Relaxed structures from a DFT study of the C54 TiSi2(001) / Si-terminated fluorite NiSi2(111) junction

They can include metastable forms and reference structures, such as a clean host or a free molecule. Learned potentials proposed many of the starting structures, and made any amorphous part.

The stack (49 Ni, 168 Si and 35 Ti atoms), relaxed in r2SCAN under constraints:
252
Lattice="12.8821 0 0 6.4289 11.1864 0 0 0 36" pbc="T T F"
Ti 6.441 0 6.5
Si 9.231 0.539 6.5
Si 11.93 1.059 6.5
Ti 1.839 1.598 6.5
Si 4.629 2.137 6.5
Si 7.328 2.658 6.5
Ti 10.118 3.196 6.5
Si 12.909 3.735 6.5
Si 2.725 4.256 6.5
Ti 5.516 4.794 6.5
Si 8.306 5.333 6.5
Si 11.005 5.854 6.5
Ti 13.795 6.392 6.5
Si 16.586 6.931 6.5
Si 6.402 7.452 6.5
Ti 9.193 7.99 6.5
Si 11.983 8.529 6.5
Si 14.682 9.05 6.5
Ti 17.472 9.588 6.5
Si 7.381 10.127 6.5
Si 10.08 10.648 6.5
Ti 0 0 8.618
Si 2.79 0.539 8.618
Si 5.489 1.059 8.618
Ti 8.28 1.598 8.618
Si 11.07 2.137 8.618
Si 13.769 2.658 8.618
Ti 3.677 3.196 8.618
Si 6.468 3.735 8.618
Si 9.166 4.256 8.618
Ti 11.957 4.794 8.618
Si 14.747 5.333 8.618
Si 4.564 5.854 8.618
Ti 7.354 6.392 8.618
Si 10.145 6.931 8.618
Si 12.844 7.452 8.618
Ti 15.634 7.99 8.618
Si 5.542 8.529 8.618
Si 8.241 9.05 8.618
Ti 11.031 9.588 8.618
Si 13.822 10.127 8.618
Si 16.521 10.648 8.618
Ti 10.581 0.802 10.706
Si 13.382 1.335 10.734
Si 8.755 2.95 10.743
Si 11.443 3.479 10.731
Ti 9.659 5.593 10.725
Ti 5.054 7.185 10.738
Si 7.889 7.701 10.718
Si 16.118 9.338 10.743
Si 5.929 9.864 10.722
Ti 8.746 10.374 10.73
Si 7.767 0.26 10.77
Si 3.191 1.854 10.773
Ti 5.975 2.398 10.776
Ti 14.247 4.003 10.753
Si 4.178 4.536 10.759
Si 6.852 5.044 10.764
Si 12.461 6.143 10.76
Si 15.122 6.654 10.765
Si 10.561 8.245 10.755
Ti 13.332 8.791 10.77
Si 11.549 10.913 10.809
Ti 6.885 8.735 12.75
Si 1.454 0.319 12.812
Si 9.723 1.917 12.769
Ti 12.451 2.457 12.793
Si 16.965 8.269 12.837
Si 17.883 10.937 12.821
Si 6.87 1.315 12.923
Si 2.36 2.989 12.879
Si 5.001 3.482 12.929
Ti 7.803 3.974 12.897
Si 10.604 4.573 12.851
Si 13.3 5.081 12.926
Ti 3.234 5.617 12.886
Si 6.009 6.108 12.874
Si 8.722 6.636 12.863
Ti 11.492 7.175 12.885
Si 14.299 7.722 12.914
Si 9.649 9.27 12.853
Ti 15.166 10.381 12.889
Ti 4.138 0.791 12.95
Si 12.41 9.795 12.968
Si 7.107 10.133 14.666
Si 8.854 0.89 14.768
Si 12.237 1.009 14.774
Ti 10.098 3.183 14.936
Si 8.05 5.447 14.937
Si 6.439 7.451 14.938
Ti 1.799 1.701 15.01
Si 4.726 2.151 15.041
Si 12.844 3.807 15.049
Si 2.517 4.325 15.002
Si 11.129 5.688 15.018
Si 16.65 7.014 14.956
Si 14.981 8.98 15.034
Ti 17.559 9.563 14.991
Si 10.483 10.302 14.961
Si 7.178 2.688 15.126
Ti 5.439 4.844 15.124
Ti 13.811 6.473 15.143
Ti 9.099 7.948 15.059
Ti 6.469 0.002 15.163
Si 11.791 8.261 15.202
Si 8.576 10.632 16.242
Si 10.659 1.031 16.343
Ni 9.472 5.277 16.688
Si 3.787 3.331 16.88
Si 13.466 8.689 16.947
Si 16.293 10.133 17.02
Si 7.059 8.768 17.129
Si 7.107 5.074 17.194
Si 13.538 5.048 17.303
Si 16.773 6.894 17.301
Si 10.501 7.208 17.273
Si 13.548 1.345 17.4
Si 7.123 1.45 17.352
Si 10.519 3.277 17.447
Si 10.518 10.715 17.532
Ni 4.97 5.037 18.069
Ni 8.25 6.995 18.135
Ni 14.608 6.977 18.116
Ni 17.822 8.801 18.123
Ni 4.965 1.482 18.198
Ni 14.699 3.196 18.169
Ni 8.289 3.294 18.164
Ni 14.494 10.688 18.168
Ni 11.435 5.185 18.325
Ni 11.466 1.384 18.388
Ni 11.516 8.9 18.371
Ni 8.175 10.629 18.381
Si 6.068 6.943 18.827
Si 6.113 3.276 18.925
Si 15.706 5.103 18.885
Si 2.834 1.364 19.006
Si 9.26 1.363 18.955
Si 12.54 3.28 18.955
Si 12.521 7.005 19.012
Si 9.322 8.799 19.031
Si 15.651 8.81 18.976
Si 18.888 10.644 18.995
Si 9.297 5.145 19.07
Si 12.476 10.798 19.097
Si 4.981 5.093 20.384
Si 14.64 6.959 20.44
Si 17.856 8.826 20.433
Si 4.976 1.429 20.494
Si 8.226 3.243 20.462
Si 14.677 3.232 20.466
Si 8.205 6.979 20.45
Si 14.611 10.698 20.475
Si 11.431 1.355 20.59
Si 11.425 5.136 20.55
Si 11.454 8.845 20.59
Si 8.184 10.671 20.592
Ni 9.254 1.373 21.349
Ni 6.076 3.266 21.323
Ni 12.519 3.255 21.342
Ni 15.728 5.114 21.302
Ni 6.046 6.96 21.267
Ni 15.706 8.839 21.323
Ni 2.835 1.372 21.374
Ni 9.26 5.109 21.384
Ni 12.524 6.973 21.392
Ni 9.285 8.809 21.39
Ni 12.48 10.744 21.408
Ni 18.919 10.667 21.394
Si 13.564 1.374 22.149
Si 10.351 3.24 22.139
Si 3.917 3.258 22.135
Si 16.792 6.976 22.128
Si 7.128 1.409 22.177
Si 7.112 5.123 22.153
Si 13.593 5.108 22.157
Si 10.359 6.959 22.167
Si 7.115 8.808 22.152
Si 13.572 8.854 22.161
Si 10.333 10.701 22.171
Si 16.77 10.694 22.154
Si 2.838 1.385 23.675
Si 9.279 1.385 23.675
Si 6.057 3.249 23.675
Si 12.498 3.249 23.675
Si 9.275 5.114 23.675
Si 15.716 5.114 23.675
Si 6.052 6.978 23.675
Si 12.494 6.978 23.675
Si 9.271 8.842 23.675
Si 15.712 8.842 23.675
Si 12.49 10.707 23.675
Si 18.931 10.707 23.675
Ni 7.13 1.386 24.497
Ni 13.571 1.386 24.497
Ni 3.907 3.25 24.497
Ni 10.348 3.25 24.497
Ni 7.126 5.114 24.497
Ni 13.567 5.114 24.497
Ni 10.344 6.979 24.497
Ni 16.785 6.979 24.497
Ni 7.122 8.843 24.497
Ni 13.563 8.843 24.497
Ni 10.34 10.708 24.497
Ni 16.781 10.708 24.497
Si 4.981 1.387 25.319
Si 11.422 1.387 25.319
Si 8.199 3.251 25.319
Si 14.64 3.251 25.319
Si 4.977 5.115 25.319
Si 11.418 5.115 25.319
Si 8.195 6.98 25.319
Si 14.636 6.98 25.319
Si 11.414 8.844 25.319
Si 17.855 8.844 25.319
Si 8.191 10.709 25.319
Si 14.632 10.709 25.319
Si 7.127 1.387 26.839
Si 13.568 1.387 26.839
Si 3.905 3.251 26.839
Si 10.346 3.251 26.839
Si 7.123 5.115 26.839
Si 13.564 5.115 26.839
Si 10.342 6.98 26.839
Si 16.783 6.98 26.839
Si 7.119 8.844 26.839
Si 13.56 8.844 26.839
Si 10.338 10.709 26.839
Si 16.779 10.709 26.839
Ni 4.978 1.388 27.661
Ni 11.419 1.388 27.661
Ni 8.196 3.252 27.661
Ni 14.637 3.252 27.661
Ni 4.974 5.116 27.661
Ni 11.415 5.116 27.661
Ni 8.192 6.981 27.661
Ni 14.633 6.981 27.661
Ni 11.411 8.845 27.661
Ni 17.852 8.845 27.661
Ni 8.188 10.71 27.661
Ni 14.629 10.71 27.661
Si 2.829 1.388 28.483
Si 9.27 1.388 28.483
Si 6.047 3.253 28.483
Si 12.488 3.253 28.483
Si 9.266 5.117 28.483
Si 15.707 5.117 28.483
Si 6.043 6.982 28.483
Si 12.484 6.982 28.483
Si 9.262 8.846 28.483
Si 15.703 8.846 28.483
Si 12.48 10.71 28.483
Si 18.921 10.71 28.483

One of the parted halves (70 Si and 35 Ti atoms), relaxed in r2SCAN with the first 42 atoms held:
105
Lattice="12.8821 0 0 6.4289 11.1864 0 0 0 36" pbc="T T F"
Ti 6.441 0 6.5
Si 9.231 0.539 6.5
Si 11.93 1.059 6.5
Ti 1.839 1.598 6.5
Si 4.629 2.137 6.5
Si 7.328 2.658 6.5
Ti 10.118 3.196 6.5
Si 12.909 3.735 6.5
Si 2.725 4.256 6.5
Ti 5.516 4.794 6.5
Si 8.306 5.333 6.5
Si 11.005 5.854 6.5
Ti 13.795 6.392 6.5
Si 16.586 6.931 6.5
Si 6.402 7.452 6.5
Ti 9.193 7.99 6.5
Si 11.983 8.529 6.5
Si 14.682 9.05 6.5
Ti 17.472 9.588 6.5
Si 7.381 10.127 6.5
Si 10.08 10.648 6.5
Ti 0 0 8.618
Si 2.79 0.539 8.618
Si 5.489 1.059 8.618
Ti 8.28 1.598 8.618
Si 11.07 2.137 8.618
Si 13.769 2.658 8.618
Ti 3.677 3.196 8.618
Si 6.468 3.735 8.618
Si 9.166 4.256 8.618
Ti 11.957 4.794 8.618
Si 14.747 5.333 8.618
Si 4.564 5.854 8.618
Ti 7.354 6.392 8.618
Si 10.145 6.931 8.618
Si 12.844 7.452 8.618
Ti 15.634 7.99 8.618
Si 5.542 8.529 8.618
Si 8.241 9.05 8.618
Ti 11.031 9.588 8.618
Si 13.822 10.127 8.618
Si 16.521 10.648 8.618
Ti 10.581 0.799 10.734
Ti 5.978 2.397 10.734
Ti 14.259 3.995 10.734
Ti 9.656 5.593 10.734
Ti 5.053 7.191 10.734
Ti 13.333 8.789 10.734
Ti 8.731 10.388 10.734
Si 7.793 0.246 10.752
Si 13.37 1.352 10.752
Si 3.189 1.844 10.752
Si 8.768 2.95 10.752
Si 11.469 3.442 10.752
Si 4.165 4.548 10.752
Si 6.867 5.04 10.752
Si 12.444 6.146 10.751
Si 15.147 6.639 10.752
Si 7.842 7.744 10.752
Si 10.544 8.237 10.752
Si 16.122 9.342 10.752
Si 5.942 9.834 10.752
Si 11.519 10.94 10.751
Si 1.37 0.272 12.832
Si 6.91 1.326 12.831
Si 9.649 1.87 12.832
Si 2.307 2.925 12.832
Si 5.048 3.468 12.832
Si 10.587 4.523 12.832
Si 13.327 5.067 12.831
Si 5.985 6.12 12.831
Si 8.724 6.665 12.831
Si 14.264 7.718 12.831
Si 17.004 8.262 12.832
Si 9.662 9.317 12.831
Si 12.401 9.861 12.831
Si 17.941 10.914 12.832
Ti 4.141 0.799 12.944
Ti 12.42 2.397 12.945
Ti 7.818 3.995 12.945
Ti 3.215 5.594 12.945
Ti 11.495 7.191 12.943
Ti 6.893 8.79 12.946
Ti 15.172 10.388 12.945
Ti 6.439 0 14.915
Ti 1.839 1.599 14.915
Ti 10.118 3.197 14.914
Ti 5.515 4.795 14.915
Ti 13.795 6.393 14.915
Ti 9.194 7.991 14.915
Ti 17.47 9.589 14.915
Si 9.301 0.734 14.974
Si 11.873 0.861 14.972
Si 4.692 2.331 14.973
Si 7.262 2.462 14.971
Si 12.976 3.928 14.971
Si 2.662 4.064 14.972
Si 8.378 5.527 14.972
Si 10.945 5.661 14.973
Si 16.65 7.125 14.973
Si 6.338 7.257 14.972
Si 12.051 8.719 14.972
Si 14.617 8.858 14.971
Si 7.459 10.317 14.974
Si 10.026 10.452 14.971

One of the parted halves (48 Ni and 96 Si atoms), relaxed in r2SCAN with the first 72 atoms held:
144
Lattice="12.8821 0 0 6.4289 11.1864 0 0 0 36" pbc="T T F"
Si 2.342 1.606 23.373
Si 8.783 1.606 23.373
Si 5.56 3.47 23.373
Si 12.001 3.47 23.373
Si 8.779 5.334 23.373
Si 15.22 5.334 23.373
Si 5.556 7.199 23.373
Si 11.997 7.199 23.373
Si 8.775 9.063 23.373
Si 15.216 9.063 23.373
Si 11.993 10.928 23.373
Si 18.434 10.928 23.373
Ni 6.633 1.606 24.195
Ni 13.074 1.606 24.195
Ni 3.411 3.471 24.195
Ni 9.852 3.471 24.195
Ni 6.629 5.335 24.195
Ni 13.07 5.335 24.195
Ni 9.848 7.2 24.195
Ni 16.289 7.2 24.195
Ni 6.625 9.064 24.195
Ni 13.066 9.064 24.195
Ni 9.844 10.928 24.195
Ni 16.285 10.928 24.195
Si 4.484 1.607 25.017
Si 10.925 1.607 25.017
Si 7.703 3.472 25.017
Si 14.144 3.472 25.017
Si 4.48 5.336 25.017
Si 10.921 5.336 25.017
Si 7.699 7.201 25.017
Si 14.14 7.201 25.017
Si 10.917 9.065 25.017
Si 17.358 9.065 25.017
Si 7.695 10.929 25.017
Si 14.136 10.929 25.017
Si 6.631 1.608 26.536
Si 13.072 1.608 26.536
Si 3.408 3.472 26.536
Si 9.849 3.472 26.536
Si 6.627 5.336 26.536
Si 13.068 5.336 26.536
Si 9.845 7.201 26.536
Si 16.286 7.201 26.536
Si 6.623 9.065 26.536
Si 13.064 9.065 26.536
Si 9.841 10.93 26.536
Si 16.282 10.93 26.536
Ni 4.481 1.608 27.359
Ni 10.922 1.608 27.359
Ni 7.7 3.473 27.359
Ni 14.141 3.473 27.359
Ni 4.477 5.337 27.359
Ni 10.918 5.337 27.359
Ni 7.696 7.202 27.359
Ni 14.137 7.202 27.359
Ni 10.914 9.066 27.359
Ni 17.355 9.066 27.359
Ni 7.692 10.93 27.359
Ni 14.133 10.93 27.359
Si 2.332 1.609 28.181
Si 8.773 1.609 28.181
Si 5.551 3.474 28.181
Si 11.992 3.474 28.181
Si 8.769 5.338 28.181
Si 15.21 5.338 28.181
Si 5.547 7.202 28.181
Si 11.988 7.202 28.181
Si 8.765 9.067 28.181
Si 15.206 9.067 28.181
Si 11.984 10.931 28.181
Si 18.425 10.931 28.181
Si 6.648 1.6 17.196
Si 13.089 1.6 17.196
Si 3.425 3.465 17.197
Si 9.866 3.464 17.196
Si 6.644 5.329 17.197
Si 13.084 5.329 17.197
Si 9.863 7.193 17.196
Si 16.303 7.193 17.197
Si 6.64 9.058 17.197
Si 13.08 9.058 17.197
Si 9.857 10.922 17.196
Si 16.298 10.922 17.196
Ni 4.499 1.6 17.935
Ni 10.94 1.6 17.935
Ni 7.718 3.464 17.935
Ni 14.158 3.464 17.935
Ni 4.495 5.329 17.935
Ni 10.936 5.329 17.935
Ni 7.714 7.193 17.936
Ni 14.154 7.193 17.936
Ni 10.932 9.058 17.935
Ni 17.373 9.057 17.935
Ni 7.709 10.922 17.935
Ni 14.15 10.922 17.936
Si 2.349 1.6 18.673
Si 8.791 1.6 18.673
Si 5.568 3.464 18.673
Si 12.009 3.464 18.674
Si 8.787 5.329 18.674
Si 15.228 5.329 18.673
Si 5.564 7.193 18.673
Si 12.004 7.194 18.674
Si 8.783 9.058 18.674
Si 15.223 9.058 18.674
Si 12.001 10.923 18.674
Si 18.442 10.922 18.673
Si 4.497 1.601 20.221
Si 10.938 1.601 20.221
Si 7.715 3.465 20.221
Si 14.157 3.465 20.221
Si 4.493 5.33 20.221
Si 10.934 5.329 20.221
Si 7.712 7.193 20.221
Si 14.152 7.194 20.221
Si 10.93 9.059 20.221
Si 17.371 9.058 20.221
Si 7.707 10.923 20.221
Si 14.148 10.922 20.221
Ni 2.347 1.602 21.045
Ni 8.788 1.601 21.045
Ni 5.565 3.466 21.045
Ni 12.007 3.466 21.045
Ni 8.784 5.329 21.045
Ni 15.225 5.331 21.045
Ni 5.562 7.194 21.045
Ni 12.001 7.195 21.045
Ni 8.779 9.059 21.045
Ni 15.221 9.059 21.045
Ni 11.998 10.924 21.045
Ni 18.439 10.923 21.045
Si 6.638 1.603 21.859
Si 13.079 1.602 21.859
Si 3.415 3.467 21.858
Si 9.857 3.466 21.859
Si 6.634 5.331 21.859
Si 13.075 5.332 21.858
Si 9.852 7.196 21.859
Si 16.294 7.196 21.858
Si 6.63 9.06 21.859
Si 13.071 9.06 21.859
Si 9.849 10.925 21.859
Si 16.289 10.924 21.859
